Relaxed structures from a DFT study of these cases:
- MoCl5 adsorbed on a full inhibitor layer of bis(dimethylamino)dimethylsilane (bound by SiMe2(NMe2)2 + H* → SiC4H12N* + C2H7N; 2.0 per nm²) on amorphous TiO2 with 4.1 OH per nm²
- the reaction MoCl5 → MoCl4* + Cl* at a full inhibitor layer of bis(dimethylamino)dimethylsilane (bound by SiMe2(NMe2)2 + H* → SiC4H12N* + C2H7N; 2.0 per nm²) on amorphous TiO2 with 4.1 OH per nm²
- the reaction O-H* + MoCl5 → O-MoCl4* + HCl at a full inhibitor layer of bis(dimethylamino)dimethylsilane (bound by SiMe2(NMe2)2 + H* → SiC4H12N* + C2H7N; 2.0 per nm²) on amorphous TiO2 with 4.1 OH per nm²
- the reaction O-[C4H12NSi]* + MoCl5 → O-MoCl4* + [C4H12NSi]Cl* at a full inhibitor layer of bis(dimethylamino)dimethylsilane (bound by SiMe2(NMe2)2 + H* → SiC4H12N* + C2H7N; 2.0 per nm²) on amorphous TiO2 with 4.1 OH per nm²
- MoCl5 adsorbed on a full inhibitor layer of bis(dimethylamino)dimethylsilane (bound by SiMe2(NMe2)2 + H* → SiC4H12N* + C2H7N; 2.0 per nm²), less one molecule per cell, on amorphous TiO2 with 4.1 OH per nm²
- the reaction MoCl5 → MoCl4* + Cl* at a full inhibitor layer of bis(dimethylamino)dimethylsilane (bound by SiMe2(NMe2)2 + H* → SiC4H12N* + C2H7N; 2.0 per nm²), less one molecule per cell, on amorphous TiO2 with 4.1 OH per nm²
- the reaction O-H* + MoCl5 → O-MoCl4* + HCl at a full inhibitor layer of bis(dimethylamino)dimethylsilane (bound by SiMe2(NMe2)2 + H* → SiC4H12N* + C2H7N; 2.0 per nm²), less one molecule per cell, on amorphous TiO2 with 4.1 OH per nm²
- the reaction O-[C4H12NSi]* + MoCl5 → O-MoCl4* + [C4H12NSi]Cl* at a full inhibitor layer of bis(dimethylamino)dimethylsilane (bound by SiMe2(NMe2)2 + H* → SiC4H12N* + C2H7N; 2.0 per nm²), less one molecule per cell, on amorphous TiO2 with 4.1 OH per nm²

They can include metastable forms and reference structures, such as a clean host or a free molecule. Learned potentials proposed many of the starting structures, and made any amorphous part.

A slab (C12Cl5H39MoN3O75Si3Ti36, net moment 1 μB), relaxed in r2SCAN+rVV10 with the first 47 atoms held:
174
Lattice="13 0 0 -6.5 11.2583 0 0 0 30" pbc="T T F"
O 7.145 3.862 6
O -3.152 5.491 6.403
O 4.19 3.112 6.476
O 3.922 0.177 6.751
Ti 8.773 4.061 6.781
O -2.293 8.465 6.923
O 9.6 2.466 7.042
Ti 5.65 3.967 7.07
Ti -2.344 6.75 7.475
Ti 3.905 1.723 7.724
O 5.365 5.664 7.66
Ti -2.189 10.043 7.885
O -0.652 6.258 7.987
Ti 9.406 1.253 8.396
O 8.118 4.448 8.43
O 4.618 8.38 8.356
O 4.009 11.092 8.418
O 5.609 2.754 8.466
O 7.615 0.843 8.588
O 2.293 1.978 8.579
O -0.467 9.516 8.633
O -3.709 9.711 8.83
Ti 5.281 6.845 9.042
O 4.681 0.531 9.054
O -3.212 6.684 9.059
O 7.301 7.459 9.077
O 1.489 4.777 9.332
O 6.505 10.214 9.357
Ti 4.756 9.804 9.48
Ti 6.247 1.338 9.596
Ti 8.244 5.801 9.605
Ti 0.101 5.889 9.558
Ti -5.105 9.102 9.731
O 9.809 2.031 9.945
O 3.756 6.204 9.909
Ti 1.299 1.832 10.098
Ti 0.307 9.35 10.187
O 2.165 9.78 10.227
O -0.526 1.768 10.281
O 6.402 5.481 10.282
O 0.693 7.411 10.531
Ti 2.87 4.807 10.566
O -1.097 5.112 10.661
O 4.293 3.589 10.766
O 5.373 8.192 10.752
O -0.17 11.157 10.923
O 1.778 0.325 10.963
O 6.792 2.568 11.114
Ti 10.982 1.415 11.202
O 8.888 5.038 11.16
O 1.81 3.089 11.328
O -1.333 8.976 11.331
O 4.403 10.719 11.262
Ti 5.803 4.244 11.43
O -4.426 8.757 11.426
Ti -2.456 4.947 11.82
Ti 2.691 10.116 11.957
O 10.688 3.057 12.14
O 1.926 5.511 12.099
O 8.85 0.732 12.176
O 4.62 5.596 12.289
Ti 1.506 7.305 12.301
O 3.126 8.132 12.306
Ti -2.856 8.598 12.269
Ti 5.065 7.513 12.361
O 0.965 9.339 12.443
O -2.435 6.784 12.461
Ti 2.175 0.078 12.728
Ti 7.526 1.828 12.699
Ti -0.693 10.385 12.732
O -2.666 10.571 12.762
O 6.797 6.946 12.958
O 11.869 1.197 13.137
Ti 1.816 3.403 13.195
O 6.17 3.92 13.349
O 5.52 8.969 13.437
O 6.398 0.703 13.543
O 2.144 1.658 13.556
O -5.567 10.355 13.595
O -2.204 4.773 13.764
Ti -1.514 2.991 13.882
O 0.202 3.636 13.946
O 0.506 6.896 13.889
H 0.244 5.965 13.973
O -3.747 8.236 13.991
Ti 7.33 8.338 13.959
O 3.553 10.446 14.015
Ti 5.432 10.798 13.974
O 8.356 2.766 14.092
Ti 4.618 5.032 14.096
O -0.984 9.266 14.174
O 3.12 4.056 14.277
Ti -2.926 6.482 14.333
O 4.188 6.76 14.488
Ti 7.345 4.37 14.906
O 8.531 5.691 14.918
H 7.446 0.347 15.203
O 1.529 8.856 15.355
H -2.826 10.868 15.407
O 10.707 2.527 15.457
O -1.723 6.935 15.501
Ti -0.262 8.175 15.462
O 5.812 5.173 15.562
O 6.806 7.926 15.634
O 8.294 0.432 15.682
Ti 2.865 9.889 15.683
O 5.849 11.088 15.681
H 2.772 1.09 15.791
Ti 8.965 2.188 15.896
Ti 5.146 7.266 16.039
H 0.639 4.684 16.14
C 3.118 0.14 16.192
O 4.216 8.816 16.179
H 0.912 2.29 16.379
O 7.826 3.453 16.422
H 2.441 6.236 16.406
H -3.397 8.792 16.531
H -0.988 5.072 16.718
N -4.486 10.584 16.668
H 3.834 0.339 17.003
C 0.072 5.146 16.951
Si -6.073 11.197 16.971
N 0.483 6.546 17.1
O -0.659 8.852 17.118
C 0.56 1.768 17.272
C 1.934 6.581 17.312
C -4 9.351 17.254
H -0.411 2.194 17.529
H 2.278 7.586 17.54
H -4.822 8.718 17.574
O 4.897 6.658 17.726
O 9.542 1.853 17.786
H -2.656 6.51 17.751
H 8.063 6.521 17.824
H 0.277 4.575 17.865
H 10.48 1.98 17.997
H 7.18 5.001 18.016
H 1.252 1.987 18.089
H 2.223 5.921 18.138
H -3.347 9.566 18.114
Si -0.475 7.6 18.181
H 6.111 9.184 18.167
Cl 2.717 10.246 18.185
Cl 6.571 1.112 18.399
C 6.241 10.242 18.399
C 7.711 5.781 18.557
C -2.068 6.774 18.627
H 5.271 10.633 18.701
H 5.269 3.794 18.825
H 8.592 5.331 19.027
H 3.611 4.285 19.185
H -1.879 5.866 19.207
Si 5.135 6.217 19.284
H -2.667 7.438 19.255
H 6.917 10.332 19.254
Mo 8.636 1.118 19.463
C 4.657 4.433 19.466
N 6.857 6.386 19.547
H 1.379 8.503 19.586
C 0.408 8.038 19.74
H 8.03 8.078 19.968
Cl 10.872 1.399 20.246
H 3.158 7.24 20.292
H 4.486 8.393 20.276
H -0.2 8.741 20.315
Cl 8.096 3.104 20.433
H 0.535 7.14 20.352
C 4.234 7.344 20.445
H 4.787 4.089 20.494
C 7.518 7.252 20.484
H 8.283 6.697 21.042
H 6.807 7.679 21.188
Cl 1.684 10.954 21.159
H 4.438 7.098 21.489

A slab (C12Cl5H39MoN3O75Si3Ti36, net moment 1 μB), relaxed in r2SCAN+rVV10 with the first 47 atoms held:
174
Lattice="13 0 0 -6.5 11.2583 0 0 0 30" pbc="T T F"
O 7.145 3.862 6
O -3.152 5.491 6.403
O 4.19 3.112 6.476
O 3.922 0.177 6.751
Ti 8.773 4.061 6.781
O -2.293 8.465 6.923
O 9.6 2.466 7.042
Ti 5.65 3.967 7.07
Ti -2.344 6.75 7.475
Ti 3.905 1.723 7.724
O 5.365 5.664 7.66
Ti -2.189 10.043 7.885
O -0.652 6.258 7.987
Ti 9.406 1.253 8.396
O 8.118 4.448 8.43
O 4.618 8.38 8.356
O 4.009 11.092 8.418
O 5.609 2.754 8.466
O 7.615 0.843 8.588
O 2.293 1.978 8.579
O -0.467 9.516 8.633
O -3.709 9.711 8.83
Ti 5.281 6.845 9.042
O 4.681 0.531 9.054
O -3.212 6.684 9.059
O 7.301 7.459 9.077
O 1.489 4.777 9.332
O 6.505 10.214 9.357
Ti 4.756 9.804 9.48
Ti 6.247 1.338 9.596
Ti 8.244 5.801 9.605
Ti 0.101 5.889 9.558
Ti -5.105 9.102 9.731
O 9.809 2.031 9.945
O 3.756 6.204 9.909
Ti 1.299 1.832 10.098
Ti 0.307 9.35 10.187
O 2.165 9.78 10.227
O -0.526 1.768 10.281
O 6.402 5.481 10.282
O 0.693 7.411 10.531
Ti 2.87 4.807 10.566
O -1.097 5.112 10.661
O 4.293 3.589 10.766
O 5.373 8.192 10.752
O -0.17 11.157 10.923
O 1.778 0.325 10.963
O 6.792 2.568 11.115
Ti 10.982 1.415 11.201
O 8.888 5.038 11.16
O 1.81 3.088 11.329
O -1.333 8.976 11.331
O 4.403 10.719 11.262
Ti 5.803 4.244 11.431
O -4.426 8.755 11.425
Ti -2.457 4.947 11.82
Ti 2.69 10.118 11.957
O 10.686 3.057 12.14
O 1.926 5.512 12.099
O 8.848 0.732 12.176
O 4.62 5.596 12.291
Ti 1.507 7.305 12.3
O 3.126 8.132 12.306
Ti -2.855 8.598 12.268
Ti 5.064 7.513 12.36
O 0.964 9.339 12.443
O -2.435 6.784 12.46
Ti 2.175 0.078 12.727
Ti 7.527 1.83 12.702
Ti -0.693 10.386 12.731
O -2.666 10.571 12.761
O 6.797 6.945 12.958
O 11.87 1.198 13.136
Ti 1.816 3.401 13.195
O 6.171 3.919 13.35
O 5.519 8.968 13.439
O 6.398 0.703 13.543
O 2.142 1.657 13.558
O -5.567 10.352 13.589
O -2.205 4.773 13.764
Ti -1.515 2.991 13.881
O 0.201 3.636 13.943
O 0.505 6.897 13.887
H 0.242 5.966 13.971
O -3.747 8.236 13.99
Ti 7.329 8.337 13.958
O 3.553 10.447 14.015
Ti 5.433 10.798 13.973
O 8.356 2.764 14.097
Ti 4.619 5.032 14.098
O -0.985 9.266 14.173
O 3.12 4.056 14.278
Ti -2.927 6.482 14.332
O 4.187 6.76 14.491
Ti 7.347 4.369 14.91
O 8.53 5.693 14.917
H 7.452 0.351 15.2
O 1.529 8.856 15.352
H -2.815 10.885 15.402
O 10.709 2.528 15.458
O -1.723 6.936 15.498
Ti -0.262 8.174 15.46
O 5.813 5.173 15.562
O 6.805 7.927 15.635
O 8.296 0.434 15.685
Ti 2.862 9.891 15.681
O 5.858 11.09 15.676
H 2.785 1.104 15.801
Ti 8.969 2.19 15.906
Ti 5.143 7.27 16.039
H 0.641 4.686 16.114
C 3.13 0.15 16.192
O 4.215 8.822 16.183
H 0.912 2.291 16.388
O 7.833 3.46 16.427
H 2.444 6.232 16.395
H -3.381 8.8 16.515
H -0.985 5.068 16.7
N -4.473 10.59 16.662
C 0.075 5.143 16.929
H 3.847 0.34 17.005
Si -6.063 11.195 16.968
N 0.486 6.541 17.087
O -0.657 8.844 17.12
C -3.984 9.355 17.242
C 0.562 1.765 17.279
C 1.936 6.574 17.301
H -0.412 2.186 17.536
H 2.282 7.577 17.535
H -4.804 8.719 17.56
H -2.658 6.493 17.741
O 4.892 6.658 17.726
O 9.548 1.848 17.789
H 0.288 4.569 17.839
H 8.05 6.514 17.802
H 10.488 1.965 17.995
H 7.159 5.002 18.016
H 1.252 1.983 18.098
H 2.223 5.908 18.124
H 6.15 9.164 18.149
H -3.33 9.567 18.101
Si -0.475 7.585 18.175
Cl 2.694 10.233 18.193
Cl 6.572 1.137 18.391
C 6.249 10.225 18.384
C 7.701 5.783 18.545
C -2.068 6.755 18.616
H 5.264 10.59 18.667
H 5.236 3.819 18.874
H 8.583 5.33 19.01
H -1.879 5.845 19.194
H -2.665 7.419 19.246
H 3.59 4.326 19.268
Si 5.134 6.249 19.291
H 6.906 10.329 19.252
Mo 8.63 1.097 19.467
C 4.644 4.475 19.518
N 6.861 6.402 19.538
H 1.367 8.491 19.592
C 0.403 8.011 19.74
H 8.059 8.078 19.953
Cl 10.86 1.303 20.266
H 0.541 7.106 20.34
H 3.178 7.323 20.287
H 4.527 8.451 20.255
H -0.215 8.698 20.324
Cl 8.14 3.098 20.438
C 4.256 7.409 20.437
H 4.799 4.149 20.549
C 7.54 7.257 20.472
H 8.303 6.692 21.022
H 6.841 7.692 21.183
Cl 1.594 10.963 21.166
H 4.457 7.172 21.484

A slab (C12H39N3O75Si3Ti36), relaxed in r2SCAN+rVV10 with the first 47 atoms held:
168
Lattice="13 0 0 -6.5 11.2583 0 0 0 30" pbc="T T F"
O 7.145 3.862 6
O -3.152 5.491 6.403
O 4.19 3.112 6.476
O 3.922 0.177 6.751
Ti 8.773 4.061 6.781
O -2.293 8.465 6.923
O 9.6 2.466 7.042
Ti 5.65 3.967 7.07
Ti -2.344 6.75 7.475
Ti 3.905 1.723 7.724
O 5.365 5.664 7.66
Ti -2.189 10.043 7.885
O -0.652 6.258 7.987
Ti 9.406 1.253 8.396
O 8.118 4.448 8.43
O 4.618 8.38 8.356
O 4.009 11.092 8.418
O 5.609 2.754 8.466
O 7.615 0.843 8.588
O 2.293 1.978 8.579
O -0.467 9.516 8.633
O -3.709 9.711 8.83
Ti 5.281 6.845 9.042
O 4.681 0.531 9.054
O -3.212 6.684 9.059
O 7.301 7.459 9.077
O 1.489 4.777 9.332
O 6.505 10.214 9.357
Ti 4.756 9.804 9.48
Ti 6.247 1.338 9.596
Ti 8.244 5.801 9.605
Ti 0.101 5.889 9.558
Ti -5.105 9.102 9.731
O 9.809 2.031 9.945
O 3.756 6.204 9.909
Ti 1.299 1.832 10.098
Ti 0.307 9.35 10.187
O 2.165 9.78 10.227
O -0.526 1.768 10.281
O 6.402 5.481 10.282
O 0.693 7.411 10.531
Ti 2.87 4.807 10.566
O -1.097 5.112 10.661
O 4.293 3.589 10.766
O 5.373 8.192 10.752
O -0.17 11.157 10.923
O 1.778 0.325 10.963
O 6.78 2.579 11.061
Ti 10.989 1.42 11.197
O 8.898 5.031 11.153
O 1.805 3.087 11.333
O -1.364 8.974 11.318
O 4.393 10.724 11.268
Ti 5.805 4.262 11.445
O -4.412 8.731 11.416
Ti -2.456 4.942 11.83
Ti 2.671 10.135 11.951
O 8.767 0.713 12.147
O 10.697 3.05 12.148
O 1.957 5.509 12.11
Ti 1.506 7.304 12.31
Ti -2.87 8.571 12.302
O 4.692 5.598 12.383
Ti 5.078 7.515 12.368
O 3.127 8.119 12.368
O 0.948 9.335 12.428
O -2.458 6.764 12.504
Ti 2.163 0.098 12.725
Ti 7.436 1.828 12.66
Ti -0.74 10.374 12.676
O -2.703 10.565 12.754
O 6.812 7.002 12.975
O 11.929 1.197 13.1
Ti 1.856 3.431 13.199
O 6.337 3.881 13.306
O 6.239 0.75 13.46
O 5.45 8.967 13.516
O 2.136 1.67 13.567
O -5.593 10.347 13.561
O -2.221 4.753 13.784
Ti -1.464 3.001 13.881
H 0.215 5.941 13.946
O 0.484 6.872 13.875
O 0.251 3.694 13.961
O -3.782 8.211 14.025
Ti 7.31 8.372 14.01
O 3.521 10.537 14.007
Ti 5.461 10.827 13.964
O 8.38 2.582 14.109
O -1.043 9.226 14.101
O 3.222 4.032 14.244
Ti 4.763 4.948 14.209
Ti -2.982 6.44 14.386
O 4.359 6.658 14.724
H 7.079 0.339 14.983
Ti 7.469 4.137 15.023
O 8.486 5.603 14.993
O 1.481 8.833 15.323
O 10.778 2.429 15.394
Ti -0.301 8.194 15.415
H -2.808 10.589 15.414
O -1.764 6.931 15.518
O 7.854 0.316 15.576
Ti 2.726 10.051 15.593
H 2.952 0.919 15.702
O 5.866 4.62 15.671
O 6.771 8.028 15.693
O 5.929 11.143 15.657
Ti 9.046 1.858 15.77
H 1.182 2.354 16.143
H 2.123 5.78 16.215
Ti 5.062 7.577 16.158
C -3.288 11.227 16.166
H -0.088 4.804 16.431
O 4.034 9.038 16.393
O 8.152 3.173 16.523
H -3.567 8.663 16.714
N -4.462 10.57 16.72
O 9.804 0.347 16.83
Si 0.531 0.086 16.922
H 3.961 0.158 16.947
H 10.767 0.315 16.908
H 2.491 7.306 17.029
O -0.665 9.024 17.013
C 0.757 1.925 17.052
C 1.92 6.386 17.103
H -0.21 2.407 17.215
N 0.487 6.684 17.187
C -0.25 5.419 17.32
H -1.318 5.592 17.421
C -4.108 9.333 17.393
O 5.078 6.72 17.722
H -4.995 8.808 17.74
H 1.418 2.179 17.884
H 2.265 5.828 17.983
H 8.658 6.478 18.042
H 5.914 3.715 18.146
H 7.869 4.9 18.098
H 0.11 4.854 18.189
Si -0.046 8.06 18.192
H -3.446 9.53 18.249
H 5.853 9.621 18.309
H 2.223 9.106 18.397
C 6.19 10.651 18.438
H 4.214 3.977 18.494
C 8.227 5.722 18.715
H 5.315 11.24 18.725
C 5.225 4.144 18.875
H -2.266 7.222 18.88
Si 5.52 5.961 19.13
C 1.384 8.871 19.054
H 9.037 5.333 19.347
H -6.113 10.675 19.28
C -1.365 7.557 19.395
N 7.158 6.263 19.533
H 1.044 9.808 19.504
H 5.333 3.598 19.815
H 8.072 8.139 19.924
H 1.77 8.238 19.857
H -1.639 8.412 20.018
H -1.029 6.755 20.057
H 3.394 6.34 20.286
C 7.616 7.286 20.447
C 4.424 6.654 20.47
H 4.434 7.746 20.48
H 8.377 6.88 21.126
H 6.793 7.663 21.053
H 4.708 6.297 21.462

A slab (C12Cl5H39MoN3O75Si3Ti36, net moment 1 μB), relaxed in r2SCAN+rVV10 with the first 47 atoms held:
174
Lattice="13 0 0 -6.5 11.2583 0 0 0 30" pbc="T T F"
O 7.145 3.862 6
O -3.152 5.491 6.403
O 4.19 3.112 6.476
O 3.922 0.177 6.751
Ti 8.773 4.061 6.781
O -2.293 8.465 6.923
O 9.6 2.466 7.042
Ti 5.65 3.967 7.07
Ti -2.344 6.75 7.475
Ti 3.905 1.723 7.724
O 5.365 5.664 7.66
Ti -2.189 10.043 7.885
O -0.652 6.258 7.987
Ti 9.406 1.253 8.396
O 8.118 4.448 8.43
O 4.618 8.38 8.356
O 4.009 11.092 8.418
O 5.609 2.754 8.466
O 7.615 0.843 8.588
O 2.293 1.978 8.579
O -0.467 9.516 8.633
O -3.709 9.711 8.83
Ti 5.281 6.845 9.042
O 4.681 0.531 9.054
O -3.212 6.684 9.059
O 7.301 7.459 9.077
O 1.489 4.777 9.332
O 6.505 10.214 9.357
Ti 4.756 9.804 9.48
Ti 6.247 1.338 9.596
Ti 8.244 5.801 9.605
Ti 0.101 5.889 9.558
Ti -5.105 9.102 9.731
O 9.809 2.031 9.945
O 3.756 6.204 9.909
Ti 1.299 1.832 10.098
Ti 0.307 9.35 10.187
O 2.165 9.78 10.227
O -0.526 1.768 10.281
O 6.402 5.481 10.282
O 0.693 7.411 10.531
Ti 2.87 4.807 10.566
O -1.097 5.112 10.661
O 4.293 3.589 10.766
O 5.373 8.192 10.752
O -0.17 11.157 10.923
O 1.778 0.325 10.963
O 6.789 2.588 11.055
Ti 10.988 1.413 11.198
O 8.898 5.041 11.154
O 1.811 3.087 11.328
O 4.39 10.719 11.262
Ti 5.803 4.267 11.448
O -4.463 8.74 11.429
O -1.319 8.955 11.356
Ti -2.445 4.933 11.82
Ti 2.68 10.137 11.965
O 10.679 3.052 12.15
O 1.948 5.525 12.108
O 8.779 0.706 12.161
Ti -2.887 8.553 12.241
Ti 1.516 7.309 12.296
O 4.671 5.598 12.369
Ti 5.081 7.51 12.365
O 3.131 8.123 12.363
O 0.958 9.348 12.447
O -2.444 6.767 12.46
Ti 7.447 1.84 12.647
Ti 2.195 0.052 12.722
Ti -0.709 10.383 12.703
O -2.669 10.487 12.758
O 6.816 6.965 12.947
O 11.903 1.169 13.088
Ti 1.939 3.363 13.201
O 6.319 3.898 13.312
O 6.214 0.792 13.427
O 2.326 1.625 13.529
O 5.495 8.961 13.486
O -5.566 10.348 13.587
O -2.02 4.825 13.748
Ti -1.413 2.987 13.841
H 0.015 6.108 13.866
O 0.453 6.975 13.878
O 0.339 3.522 13.958
O -3.729 8.2 13.975
Ti 7.341 8.348 13.951
Ti 5.433 10.808 13.988
O 8.399 2.645 14.05
O 3.546 10.498 14.071
Ti 4.777 4.982 14.202
O 3.243 4.061 14.267
O -0.878 9.398 14.308
Ti -2.9 6.461 14.36
O 4.37 6.7 14.696
O 8.601 5.592 14.94
H 7.087 0.326 15.025
Ti 7.493 4.179 15.006
H -3.119 10.866 15.097
O 10.789 2.559 15.353
O 7.934 0.334 15.5
H 0.979 5.18 15.516
O -1.711 7.025 15.523
Ti -0.217 8.218 15.476
O 1.53 8.793 15.482
O 6.867 7.971 15.636
Ti 9.066 1.899 15.705
O 5.915 4.738 15.662
O 5.934 11.202 15.664
H 3.411 1.917 15.834
Ti 2.784 10.047 15.764
H -4.02 9.704 16.083
C -3.529 10.679 16.095
H -0.66 4.931 16.15
Ti 5.146 7.538 16.152
O 4.188 9.045 16.338
C 0.375 5.14 16.419
N 2.055 0.464 16.502
H 10.969 0.519 16.517
O 8.152 3.2 16.473
H 2.467 6.614 16.475
C 2.691 1.762 16.642
H 1.958 2.567 16.575
O 10.007 0.497 16.668
H -2.68 10.61 16.775
Si 0.464 0.145 16.996
H 0.767 4.317 17.028
N 0.491 6.434 17.129
O -0.59 9.173 17.217
H -0.437 2.454 17.251
C 1.929 6.617 17.424
H 3.227 1.853 17.595
H -2.693 5.622 17.656
O 5.02 6.7 17.714
H 7.376 9.045 17.717
Cl 5.919 1.007 17.85
C -0.202 1.619 17.913
H -2.629 7.377 17.887
H 2.11 7.562 17.926
H 4.718 3.836 17.996
H 2.316 5.793 18.031
C 6.84 9.915 18.095
H 8.076 5.293 18.198
C -2.331 6.419 18.31
H 5.796 9.636 18.264
Cl 1.993 10.058 18.301
H 11.885 1.355 18.453
H 0.538 1.944 18.648
Si -0.521 6.278 18.582
Mo -0.41 10.165 18.671
H 7.042 3.984 18.772
H 3.333 4.211 19.015
C 4.424 4.232 18.971
H -0.56 3.883 19.146
C 7.593 4.869 19.089
H -5.719 10.182 19.06
Si 5.102 5.952 19.204
H -2.816 6.3 19.282
Cl -2.622 10.063 19.366
H 8.004 7.506 19.523
C -0.098 4.773 19.575
H 4.794 3.55 19.74
H 0.976 4.596 19.658
N 6.719 5.821 19.747
H 8.384 4.54 19.775
Cl 0.032 7.825 19.899
H 3.054 6.919 20.19
C 7.441 6.955 20.291
H 4.378 8.063 20.292
C 4.125 7.005 20.387
H -0.494 4.898 20.585
H 6.756 7.656 20.77
Cl 0.241 10.799 20.816
H 8.159 6.619 21.049
H 4.3 6.702 21.421

A slab (C8Cl5H28MoN2O75Si2Ti36, net moment 1 μB), relaxed in r2SCAN+rVV10 with the first 47 atoms held:
157
Lattice="13 0 0 -6.5 11.2583 0 0 0 30" pbc="T T F"
O 7.145 3.862 6
O -3.152 5.491 6.403
O 4.19 3.112 6.476
O 3.922 0.177 6.751
Ti 8.773 4.061 6.781
O -2.293 8.465 6.923
O 9.6 2.466 7.042
Ti 5.65 3.967 7.07
Ti -2.344 6.75 7.475
Ti 3.905 1.723 7.724
O 5.365 5.664 7.66
Ti -2.189 10.043 7.885
O -0.652 6.258 7.987
Ti 9.406 1.253 8.396
O 8.118 4.448 8.43
O 4.618 8.38 8.356
O 4.009 11.092 8.418
O 5.609 2.754 8.466
O 7.615 0.843 8.588
O 2.293 1.978 8.579
O -0.467 9.516 8.633
O -3.709 9.711 8.83
Ti 5.281 6.845 9.042
O 4.681 0.531 9.054
O -3.212 6.684 9.059
O 7.301 7.459 9.077
O 1.489 4.777 9.332
O 6.505 10.214 9.357
Ti 4.756 9.804 9.48
Ti 6.247 1.338 9.596
Ti 8.244 5.801 9.605
Ti 0.101 5.889 9.558
Ti -5.105 9.102 9.731
O 9.809 2.031 9.945
O 3.756 6.204 9.909
Ti 1.299 1.832 10.098
Ti 0.307 9.35 10.187
O 2.165 9.78 10.227
O -0.526 1.768 10.281
O 6.402 5.481 10.282
O 0.693 7.411 10.531
Ti 2.87 4.807 10.566
O -1.097 5.112 10.661
O 4.293 3.589 10.766
O 5.373 8.192 10.752
O -0.17 11.157 10.923
O 1.778 0.325 10.963
O 6.782 2.565 11.118
Ti 10.988 1.412 11.19
O 8.894 5.038 11.159
O 1.807 3.087 11.331
O -1.364 8.975 11.303
O 4.386 10.726 11.258
Ti 5.81 4.247 11.43
O -4.383 8.742 11.413
Ti -2.458 4.957 11.829
Ti 2.666 10.14 11.957
O 10.676 3.052 12.134
O 1.942 5.513 12.099
O 8.788 0.747 12.186
O 4.666 5.587 12.345
Ti 1.498 7.303 12.309
O 3.117 8.13 12.341
Ti -2.841 8.583 12.319
Ti 5.062 7.513 12.364
O 0.947 9.347 12.432
O -2.445 6.763 12.514
Ti 2.164 0.094 12.724
Ti -0.727 10.388 12.679
O -2.69 10.595 12.743
Ti 7.489 1.864 12.751
O 6.788 6.977 12.974
O 11.925 1.198 13.077
Ti 1.825 3.417 13.195
O 6.313 3.917 13.327
O 6.298 0.738 13.494
O 5.459 8.972 13.484
O 2.127 1.667 13.572
O -5.587 10.341 13.56
Ti -1.504 2.987 13.848
O -2.255 4.731 13.789
O 0.205 3.676 13.929
O 0.486 6.871 13.877
Ti 5.46 10.823 13.945
H 0.225 5.939 13.957
O -3.804 8.191 14.026
Ti 7.294 8.356 14.001
O -1.097 9.175 14.039
O 3.52 10.502 13.958
O 3.163 4.055 14.249
Ti 4.676 5.011 14.174
O 8.304 2.6 14.304
Ti -3.003 6.436 14.384
O 4.266 6.727 14.612
H 7.187 0.465 14.992
Ti 7.349 4.197 14.975
O 8.471 5.556 14.991
O 10.698 2.329 15.333
O 1.431 8.883 15.303
Ti -0.328 8.198 15.411
H -2.907 10.392 15.426
O -1.792 6.92 15.506
O 7.933 0.376 15.618
Ti 2.728 10.048 15.552
O 5.924 11.137 15.629
H 2.945 0.771 15.68
O 5.785 4.795 15.652
O 6.741 7.979 15.667
Ti 9.108 1.872 16.051
H 1.274 2.308 16.053
Ti 5.017 7.55 16.109
H 2.163 5.919 16.204
C -3.334 11.08 16.166
H -0.01 4.795 16.317
O 4.032 9.024 16.336
O 7.753 3.17 16.658
O 9.822 0.236 16.848
H -3.765 8.544 16.829
N -4.528 10.507 16.767
Si 0.499 0.105 16.915
H -2.558 11.251 16.925
C 0.804 1.934 16.964
O -0.735 9.009 16.994
H 10.745 0.19 17.125
H -0.149 2.455 17.086
C 1.884 6.464 17.111
N 0.433 6.688 17.129
H 2.415 7.409 17.126
C -0.237 5.381 17.212
H -1.314 5.487 17.29
C -4.234 9.281 17.49
O 4.882 6.752 17.705
H 1.449 2.196 17.807
H 7.864 8.833 17.9
H 2.208 5.877 17.977
H 5.35 5.945 17.969
H 0.13 4.821 18.08
Cl 10.025 2.867 18.169
Si -0.186 8 18.182
Cl 7.97 5.661 18.293
H -3.529 9.481 18.308
H 5.635 9.807 18.345
C 6.103 10.788 18.446
H 1.945 9.249 18.528
Mo 7.561 3.379 18.567
Cl 7.124 1.093 18.708
Cl 5.322 3.763 18.727
H -2.416 7.04 18.675
H 11.83 0.242 18.757
C 1.187 8.773 19.155
C -1.566 7.4 19.258
H -6.185 10.736 19.273
H 1.693 8.03 19.778
H 0.783 9.545 19.813
H -1.237 6.587 19.91
H -1.918 8.214 19.896
Cl 8.195 3.471 20.732
